Crystal record: ZrScIr3In2 (Pm)

ZrScIr3In2 was built from Sc2Ir3Sn2 (R3m; itself a constructed crystal) by replacing Sn by In, then replacing 50% of the Sc by Zr in an ordered pattern.

How was it computed?
The geometry is from r2SCAN (500 eV cutoff) under symmetry constraints. Single-point runs followed with the hybrid HSE06. Values from PBEsol and the machine-learned potential MACE-MPA-0 follow a separate relaxation.

Computing times, on virtual CPUs of a shared Intel Xeon server
Method | k-points | One run
r2SCAN | 7×5×5 | 3 min on 6 CPUs
PBEsol | 7×5×5 | 3.1 min on 2 CPUs
HSE06 | 7×5×5 | 11 min on 12 CPUs
HISS | 7×5×5 | 5 min on 12 CPUs
MACE-MPA-0 | n/a | under 1 s on 1 CPU
One run is the wall time to compute the 14-atom cell from scratch, at fixed geometry with those k-points, plus any analysis of its bands, orbitals and charges, which differs between methods.

HSE06 tends to make a metal's bands too wide and its moments too large, so a GGA is often nearer to measurement. The density of states is a broadened average over interpolated bands, and can be 20% or more from the value at the Fermi level itself.

Where are the atoms?
The crystal is monoclinic (Pm). Its primitive cell in fractional coordinates:
a, b, c = 4.557, 7.753, 7.88 Å; α, β, γ = 109.64°, 90°, 90°
Zr 0 0.0016 0.0001
Zr 0 0.5275 0.5101
Sc 0.5 0.9974 0.4994
Sc 0.5 0.532 0.0101
In 0 0.2424 0.7467
In 0.5 0.2434 0.248
In 0 0.7723 0.2586
In 0.5 0.771 0.7562
Ir 0 0.6299 0.8766
Ir 0.5 0.6248 0.376
Ir 0.5 0.1471 0.8844
Ir 0 0.1467 0.3792
Ir 0 0.3886 0.1268
Ir 0.5 0.38 0.6294

What does the calculation predict?
Property | r2SCAN | HSE06 | PBEsol | MACE-MPA-0
Formation energy (eV/atom) | −0.721 | n/a | −0.590 | −0.622
Volume per atom (Å³) | 18.73 | n/a | 18.38 | 18.96
Density of states within 0.4 eV of E_F (states/eV per atom) | 0.56 | 0.49 | 0.58 | n/a

It has no band gap in r2SCAN. It has none in HSE06 or HISS either.

What is known of its stability?
Its r2SCAN energy of mixing from Sc2Ir3In2 and Zr2Ir3In2 in the R3m structure is +3 meV/atom.